Relaxed structures from a DFT study of the reaction H* + H* → H2(g) (recombinative desorption) at neighbouring atoms of two dimers in one row (Si-H and Si-H) on otherwise clean Si0.75Ge0.25(001)-2×1, strained to the lattice of Si (−1.0%)

They can include metastable forms and reference structures, such as a clean host or a free molecule. Learned potentials proposed many of the starting structures, and made any amorphous part.

A slab (Ge28H34Si84), relaxed in r2SCAN+rVV10 with the first 64 atoms held:
146
Lattice="15.3748 0 0 0 15.3748 0 0 0 22.5" pbc="T T F"
H 1.922 0.796 6.033
H 5.766 0.796 6.033
H 9.609 0.796 6.033
H 13.453 0.758 6
H 1.922 3.047 6.033
H 5.766 3.047 6.033
H 9.609 3.047 6.033
H 13.453 3.085 6
H 1.922 4.64 6.033
H 5.766 4.64 6.033
H 9.609 4.602 6
H 13.453 4.602 6
H 1.922 6.891 6.033
H 5.766 6.891 6.033
H 9.609 6.929 6
H 13.453 6.929 6
H 1.922 8.446 6
H 5.766 8.483 6.033
H 9.609 8.483 6.033
H 13.453 8.483 6.033
H 5.766 10.735 6.033
H 9.609 10.735 6.033
H 13.453 10.735 6.033
H 1.922 10.773 6
H 1.922 12.327 6.033
H 5.766 12.327 6.033
H 9.609 12.327 6.033
H 13.453 12.327 6.033
H 1.922 14.579 6.033
H 5.766 14.579 6.033
H 9.609 14.579 6.033
H 13.453 14.579 6.033
Si 1.922 1.922 7.009
Si 5.766 1.922 7.009
Si 9.609 1.922 7.009
Ge 13.453 1.922 7.009
Si 1.922 5.766 7.009
Si 5.766 5.766 7.009
Ge 9.609 5.766 7.009
Ge 13.453 5.766 7.009
Ge 1.922 9.609 7.009
Si 5.766 9.609 7.009
Si 9.609 9.609 7.009
Si 13.453 9.609 7.009
Si 1.922 13.453 7.009
Si 5.766 13.453 7.009
Si 9.609 13.453 7.009
Si 13.453 13.453 7.009
Si 0 1.922 8.391
Ge 3.844 1.922 8.391
Si 7.687 1.922 8.391
Si 11.531 1.922 8.391
Ge 0 5.766 8.391
Si 3.844 5.766 8.391
Si 7.687 5.766 8.391
Si 11.531 5.766 8.391
Si 0 9.609 8.391
Si 3.844 9.609 8.391
Si 7.687 9.609 8.391
Si 11.531 9.609 8.391
Ge 0 13.453 8.391
Ge 3.844 13.453 8.391
Si 7.687 13.453 8.391
Si 11.531 13.453 8.391
Si 7.648 3.844 9.74
Si 11.596 3.845 9.746
Si 3.858 7.689 9.75
Si 7.685 11.527 9.734
Si 11.557 11.527 9.744
Si 7.631 0 9.759
Ge 11.547 0 9.791
Si 15.332 0.027 9.77
Si 15.351 3.817 9.78
Si 3.881 3.866 9.766
Ge 7.652 7.696 9.814
Ge 11.544 7.692 9.784
Si 15.365 7.711 9.76
Si 0.005 11.503 9.76
Si 3.879 11.509 9.756
Ge 3.858 15.371 9.845
Si 1.937 3.839 11.044
Si 1.918 7.691 11.047
Si 1.948 11.517 11.041
Si 9.617 11.517 11.036
Si 9.553 0.011 11.074
Ge 9.622 3.868 11.061
Si 1.857 15.372 11.102
Si 13.47 0.023 11.23
Si 5.776 3.844 11.183
Si 13.464 3.82 11.223
Si 5.705 7.681 11.221
Si 9.62 7.715 11.151
Ge 5.792 11.548 11.219
Ge 13.473 11.515 11.222
Ge 13.49 7.685 11.254
Si 5.782 15.353 11.259
Si 9.533 13.438 12.344
Si 1.904 1.934 12.398
Si 9.601 1.914 12.424
Si 1.905 5.762 12.374
Si 9.673 5.792 12.446
Si 1.927 9.611 12.389
Si 1.926 13.425 12.394
Si 9.618 9.668 12.471
Si 13.411 1.918 12.643
Ge 5.723 5.749 12.649
Si 13.542 13.482 12.595
Ge 5.726 1.937 12.658
Ge 13.428 5.717 12.724
Ge 5.748 9.577 12.687
Si 13.473 9.606 12.692
Si 5.776 13.469 12.68
Ge 11.5 13.455 13.841
Si 11.425 2.029 13.946
Si 3.69 2.077 13.941
Si 3.686 5.648 13.936
Si 0.127 5.87 13.939
Si 0.113 9.5 13.929
Si 3.751 13.321 13.907
Si 0.115 13.542 13.939
Si 7.798 13.501 13.92
Ge 0.051 1.828 13.975
Ge 7.774 1.796 14.008
Si 11.387 5.745 14.011
Ge 7.797 5.864 13.964
Si 11.502 9.396 13.983
Si 7.797 9.565 13.953
Si 3.706 9.707 13.956
Si 10.457 0.038 14.668
Si 1.014 3.865 14.716
Si 2.823 7.683 14.67
Si 10.669 11.417 14.657
Si 0.978 11.521 14.685
Ge 2.863 15.367 14.728
Ge 8.771 3.832 14.851
Si 8.331 11.535 15.083
Si 8.523 7.743 15.239
Si 3.234 3.86 15.436
Si 11.077 3.85 15.425
Si 0.61 7.688 15.394
Si 8.269 15.278 15.433
Ge 10.997 7.615 15.545
Ge 3.265 11.536 15.534
Si 0.571 15.33 15.453
H 8.046 11.572 16.546
H 7.813 7.738 16.553

A slab (Ge28H34Si84), relaxed in r2SCAN+rVV10 with the first 64 atoms held:
146
Lattice="15.3748 0 0 0 15.3748 0 0 0 22.5" pbc="T T F"
H 1.922 0.796 6.033
H 5.766 0.796 6.033
H 9.609 0.796 6.033
H 13.453 0.758 6
H 1.922 3.047 6.033
H 5.766 3.047 6.033
H 9.609 3.047 6.033
H 13.453 3.085 6
H 1.922 4.64 6.033
H 5.766 4.64 6.033
H 9.609 4.602 6
H 13.453 4.602 6
H 1.922 6.891 6.033
H 5.766 6.891 6.033
H 9.609 6.929 6
H 13.453 6.929 6
H 1.922 8.446 6
H 5.766 8.483 6.033
H 9.609 8.483 6.033
H 13.453 8.483 6.033
H 5.766 10.735 6.033
H 9.609 10.735 6.033
H 13.453 10.735 6.033
H 1.922 10.773 6
H 1.922 12.327 6.033
H 5.766 12.327 6.033
H 9.609 12.327 6.033
H 13.453 12.327 6.033
H 1.922 14.579 6.033
H 5.766 14.579 6.033
H 9.609 14.579 6.033
H 13.453 14.579 6.033
Si 1.922 1.922 7.009
Si 5.766 1.922 7.009
Si 9.609 1.922 7.009
Ge 13.453 1.922 7.009
Si 1.922 5.766 7.009
Si 5.766 5.766 7.009
Ge 9.609 5.766 7.009
Ge 13.453 5.766 7.009
Ge 1.922 9.609 7.009
Si 5.766 9.609 7.009
Si 9.609 9.609 7.009
Si 13.453 9.609 7.009
Si 1.922 13.453 7.009
Si 5.766 13.453 7.009
Si 9.609 13.453 7.009
Si 13.453 13.453 7.009
Si 0 1.922 8.391
Ge 3.844 1.922 8.391
Si 7.687 1.922 8.391
Si 11.531 1.922 8.391
Ge 0 5.766 8.391
Si 3.844 5.766 8.391
Si 7.687 5.766 8.391
Si 11.531 5.766 8.391
Si 0 9.609 8.391
Si 3.844 9.609 8.391
Si 7.687 9.609 8.391
Si 11.531 9.609 8.391
Ge 0 13.453 8.391
Ge 3.844 13.453 8.391
Si 7.687 13.453 8.391
Si 11.531 13.453 8.391
Si 7.605 3.848 9.742
Si 11.555 3.841 9.743
Si 3.897 7.688 9.746
Si 7.657 11.527 9.741
Si 11.536 11.528 9.736
Ge 3.896 0 9.834
Si 7.67 -0.001 9.759
Ge 11.581 -0.001 9.796
Si 15.358 0.027 9.768
Si 15.32 3.816 9.775
Si 3.844 3.868 9.774
Si 0.028 7.712 9.762
Ge 7.68 7.689 9.809
Ge 11.575 7.69 9.79
Si 3.841 11.509 9.761
Si 15.35 11.506 9.761
Si 1.968 7.693 11.045
Si 9.596 11.496 11.028
Si 1.903 0.012 11.079
Si 9.595 -0.001 11.085
Si 1.887 3.84 11.055
Ge 9.572 3.852 11.059
Si 1.904 11.531 11.054
Si 13.511 0.018 11.24
Si 13.421 3.812 11.202
Si 5.728 3.861 11.199
Si 5.747 7.675 11.221
Si 9.649 7.683 11.152
Ge 5.746 11.545 11.222
Ge 13.435 11.524 11.221
Si 5.826 15.369 11.245
Ge 13.536 7.698 11.258
Si 9.591 13.411 12.349
Si 1.903 1.926 12.4
Si 9.588 1.904 12.435
Si 1.912 5.767 12.38
Si 1.922 9.612 12.39
Si 9.619 9.64 12.447
Si 1.913 13.461 12.385
Si 9.611 5.763 12.468
Si 13.408 1.924 12.634
Si 13.52 13.48 12.619
Ge 5.724 1.939 12.652
Ge 13.458 5.71 12.693
Ge 5.757 5.764 12.682
Ge 5.756 9.575 12.689
Si 13.477 9.618 12.695
Si 5.743 13.483 12.654
Si 3.689 1.83 13.942
Si 11.418 1.841 13.923
Si 3.701 5.873 13.937
Si 7.811 9.573 13.944
Si 0.117 9.726 13.937
Si 0.109 13.34 13.928
Si 7.771 13.433 13.868
Si 3.728 13.601 13.907
Ge 11.483 13.571 13.891
Ge 0.041 2.031 13.968
Ge 7.746 2.077 14.044
Si 0.137 5.65 13.953
Ge 7.82 5.758 14.032
Si 11.43 5.851 13.983
Si 11.485 9.443 13.957
Si 3.707 9.454 13.951
Si 8.713 0.035 14.669
Si 2.826 3.857 14.677
Si 10.547 3.852 14.713
Si 0.989 7.69 14.676
Ge 2.867 11.535 14.727
Si 10.737 11.484 14.669
Si 0.972 15.357 14.702
Si 8.395 11.531 15.091
Si 8.466 7.727 15.22
Si 10.932 0.024 15.394
Si 3.199 7.665 15.415
Si 0.568 11.536 15.423
Ge 3.26 0.009 15.537
Si 0.626 3.875 15.458
Ge 10.955 7.673 15.554
Ge 8.301 3.897 15.661
H 8.058 11.584 16.542
H 7.804 7.771 16.558

A slab (Ge28H36Si84), relaxed in r2SCAN+rVV10 with the first 64 atoms held:
148
Lattice="15.3748 0 0 0 15.3748 0 0 0 22.5" pbc="T T F"
H 1.922 0.796 6.033
H 5.766 0.796 6.033
H 9.609 0.796 6.033
H 13.453 0.758 6
H 1.922 3.047 6.033
H 5.766 3.047 6.033
H 9.609 3.047 6.033
H 13.453 3.085 6
H 1.922 4.64 6.033
H 5.766 4.64 6.033
H 9.609 4.602 6
H 13.453 4.602 6
H 1.922 6.891 6.033
H 5.766 6.891 6.033
H 9.609 6.929 6
H 13.453 6.929 6
H 1.922 8.446 6
H 5.766 8.483 6.033
H 9.609 8.483 6.033
H 13.453 8.483 6.033
H 5.766 10.735 6.033
H 9.609 10.735 6.033
H 13.453 10.735 6.033
H 1.922 10.773 6
H 1.922 12.327 6.033
H 5.766 12.327 6.033
H 9.609 12.327 6.033
H 13.453 12.327 6.033
H 1.922 14.579 6.033
H 5.766 14.579 6.033
H 9.609 14.579 6.033
H 13.453 14.579 6.033
Si 1.922 1.922 7.009
Si 5.766 1.922 7.009
Si 9.609 1.922 7.009
Ge 13.453 1.922 7.009
Si 1.922 5.766 7.009
Si 5.766 5.766 7.009
Ge 9.609 5.766 7.009
Ge 13.453 5.766 7.009
Ge 1.922 9.609 7.009
Si 5.766 9.609 7.009
Si 9.609 9.609 7.009
Si 13.453 9.609 7.009
Si 1.922 13.453 7.009
Si 5.766 13.453 7.009
Si 9.609 13.453 7.009
Si 13.453 13.453 7.009
Si 0 1.922 8.391
Ge 3.844 1.922 8.391
Si 7.687 1.922 8.391
Si 11.531 1.922 8.391
Ge 0 5.766 8.391
Si 3.844 5.766 8.391
Si 7.687 5.766 8.391
Si 11.531 5.766 8.391
Si 0 9.609 8.391
Si 3.844 9.609 8.391
Si 7.687 9.609 8.391
Si 11.531 9.609 8.391
Ge 0 13.453 8.391
Ge 3.844 13.453 8.391
Si 7.687 13.453 8.391
Si 11.531 13.453 8.391
Si 7.608 3.847 9.742
Si 11.558 3.842 9.74
Si 3.892 7.69 9.748
Si 7.662 11.527 9.741
Si 11.539 11.529 9.737
Ge 3.902 -0.001 9.838
Si 7.676 0.003 9.762
Ge 11.58 0 9.8
Si 15.353 0.026 9.776
Si 15.326 3.815 9.772
Si 3.845 3.867 9.772
Si 0.02 7.714 9.765
Ge 7.665 7.684 9.794
Ge 11.567 7.689 9.785
Si 3.842 11.509 9.763
Si 15.35 11.508 9.762
Si 1.962 7.695 11.046
Si 9.6 11.509 11.028
Si 1.905 0.01 11.079
Si 1.891 3.838 11.053
Ge 9.577 3.838 11.058
Si 9.625 7.689 11.122
Si 1.904 11.532 11.056
Si 9.596 15.369 11.094
Si 13.427 3.802 11.196
Si 5.73 3.855 11.198
Si 5.746 7.682 11.221
Ge 13.44 11.537 11.224
Ge 5.752 11.551 11.222
Si 13.504 0.005 11.256
Ge 13.521 7.716 11.262
Si 5.834 15.363 11.252
Si 1.909 1.925 12.399
Si 9.595 1.905 12.449
Si 1.912 5.766 12.376
Si 9.594 5.769 12.429
Si 1.924 9.612 12.393
Si 9.63 9.624 12.406
Si 9.621 13.419 12.358
Si 1.919 13.461 12.392
Si 13.412 1.921 12.64
Ge 5.732 1.937 12.657
Ge 13.486 5.709 12.67
Ge 5.746 5.762 12.671
Ge 5.768 9.584 12.69
Si 13.473 9.635 12.704
Si 5.771 13.479 12.669
Si 13.489 13.475 12.655
Si 3.694 1.829 13.945
Si 11.432 1.817 13.948
Si 11.433 5.759 13.915
Si 3.697 5.872 13.935
Si 3.714 9.459 13.95
Si 7.84 9.628 13.926
Si 11.439 9.63 13.908
Si 0.118 9.732 13.942
Si 0.106 13.337 13.929
Si 7.81 13.416 13.88
Ge 11.436 13.505 13.917
Si 3.744 13.599 13.908
Ge 0.049 2.027 13.967
Si 0.146 5.647 13.957
Ge 7.814 5.726 14.014
Ge 7.757 2.055 14.056
Si 8.743 0.019 14.689
Si 10.52 3.796 14.745
Si 2.823 3.853 14.676
Si 0.99 7.695 14.675
Ge 2.877 11.538 14.732
Si 0.979 15.349 14.7
Si 8.447 11.542 15.148
Si 10.849 11.535 15.145
Si 8.385 7.729 15.179
Ge 10.822 7.697 15.185
Si 3.202 7.667 15.412
Si 0.579 11.54 15.427
Si 10.956 15.37 15.395
Ge 3.267 0.005 15.536
Si 0.624 3.869 15.463
Ge 8.272 3.887 15.675
H 11.379 11.531 16.54
H 7.88 11.566 16.527
H 11.427 7.683 16.595
H 7.868 7.77 16.578

A slab (Ge28H34Si84), relaxed in r2SCAN+rVV10 with the first 64 atoms held:
146
Lattice="15.3748 0 0 0 15.3748 0 0 0 22.5" pbc="T T F"
H 1.922 0.796 6.033
H 5.766 0.796 6.033
H 9.609 0.796 6.033
H 13.453 0.758 6
H 1.922 3.047 6.033
H 5.766 3.047 6.033
H 9.609 3.047 6.033
H 13.453 3.085 6
H 1.922 4.64 6.033
H 5.766 4.64 6.033
H 9.609 4.602 6
H 13.453 4.602 6
H 1.922 6.891 6.033
H 5.766 6.891 6.033
H 9.609 6.929 6
H 13.453 6.929 6
H 1.922 8.446 6
H 5.766 8.483 6.033
H 9.609 8.483 6.033
H 13.453 8.483 6.033
H 5.766 10.735 6.033
H 9.609 10.735 6.033
H 13.453 10.735 6.033
H 1.922 10.773 6
H 1.922 12.327 6.033
H 5.766 12.327 6.033
H 9.609 12.327 6.033
H 13.453 12.327 6.033
H 1.922 14.579 6.033
H 5.766 14.579 6.033
H 9.609 14.579 6.033
H 13.453 14.579 6.033
Si 1.922 1.922 7.009
Si 5.766 1.922 7.009
Si 9.609 1.922 7.009
Ge 13.453 1.922 7.009
Si 1.922 5.766 7.009
Si 5.766 5.766 7.009
Ge 9.609 5.766 7.009
Ge 13.453 5.766 7.009
Ge 1.922 9.609 7.009
Si 5.766 9.609 7.009
Si 9.609 9.609 7.009
Si 13.453 9.609 7.009
Si 1.922 13.453 7.009
Si 5.766 13.453 7.009
Si 9.609 13.453 7.009
Si 13.453 13.453 7.009
Si 0 1.922 8.391
Ge 3.844 1.922 8.391
Si 7.687 1.922 8.391
Si 11.531 1.922 8.391
Ge 0 5.766 8.391
Si 3.844 5.766 8.391
Si 7.687 5.766 8.391
Si 11.531 5.766 8.391
Si 0 9.609 8.391
Si 3.844 9.609 8.391
Si 7.687 9.609 8.391
Si 11.531 9.609 8.391
Ge 0 13.453 8.391
Ge 3.844 13.453 8.391
Si 7.687 13.453 8.391
Si 11.531 13.453 8.391
Si 7.606 3.849 9.741
Si 11.557 3.842 9.74
Si 3.892 7.689 9.747
Si 7.668 11.526 9.748
Si 11.539 11.528 9.739
Ge 3.899 -0.001 9.836
Si 7.672 0.003 9.759
Ge 11.578 0 9.8
Si 15.354 0.026 9.774
Si 15.326 3.815 9.771
Si 3.844 3.867 9.771
Si 0.022 7.714 9.764
Ge 7.667 7.684 9.796
Ge 11.565 7.689 9.788
Si 3.844 11.509 9.762
Si 15.352 11.508 9.762
Si 1.963 7.694 11.046
Si 9.608 11.502 11.044
Si 1.904 0.01 11.08
Si 1.89 3.838 11.054
Ge 9.575 3.84 11.057
Si 9.626 7.684 11.133
Si 1.907 11.532 11.054
Si 9.591 15.368 11.089
Si 13.427 3.801 11.194
Si 5.727 3.855 11.195
Si 5.744 7.681 11.22
Ge 13.441 11.539 11.223
Ge 5.752 11.552 11.222
Si 5.831 15.365 11.247
Si 13.505 0.009 11.252
Ge 13.524 7.715 11.259
Si 1.907 1.925 12.4
Si 9.59 1.903 12.44
Si 1.914 5.767 12.376
Si 9.593 5.768 12.444
Si 1.925 9.613 12.391
Si 9.622 9.614 12.433
Si 9.617 13.42 12.362
Si 1.92 13.46 12.39
Si 13.411 1.922 12.638
Si 13.498 13.48 12.649
Ge 5.729 1.937 12.654
Ge 13.494 5.709 12.666
Ge 5.743 5.761 12.668
Ge 5.76 9.583 12.688
Si 13.485 9.635 12.699
Si 5.766 13.484 12.664
Si 3.693 1.828 13.944
Si 11.424 1.826 13.933
Si 11.45 5.758 13.92
Si 3.698 5.871 13.936
Si 3.711 9.459 13.95
Si 7.819 9.625 13.938
Si 11.467 9.625 13.919
Si 0.124 9.735 13.943
Si 0.11 13.337 13.928
Si 7.8 13.422 13.876
Ge 11.45 13.538 13.913
Si 3.743 13.601 13.908
Ge 0.047 2.027 13.968
Ge 7.753 2.061 14.049
Si 0.15 5.647 13.958
Ge 7.804 5.721 14.017
Si 8.734 0.025 14.682
Si 10.522 3.808 14.732
Si 2.826 3.852 14.678
Si 0.991 7.696 14.675
Ge 2.876 11.54 14.732
Si 0.979 15.351 14.701
Si 8.437 11.546 15.138
Si 10.825 11.547 15.061
Si 8.365 7.724 15.18
Ge 10.817 7.692 15.177
Si 10.945 0.016 15.394
Si 3.201 7.668 15.412
Si 0.579 11.543 15.43
Ge 3.267 0.007 15.537
Si 0.627 3.869 15.463
Ge 8.276 3.885 15.675
H 7.898 11.582 16.527
H 7.855 7.756 16.581
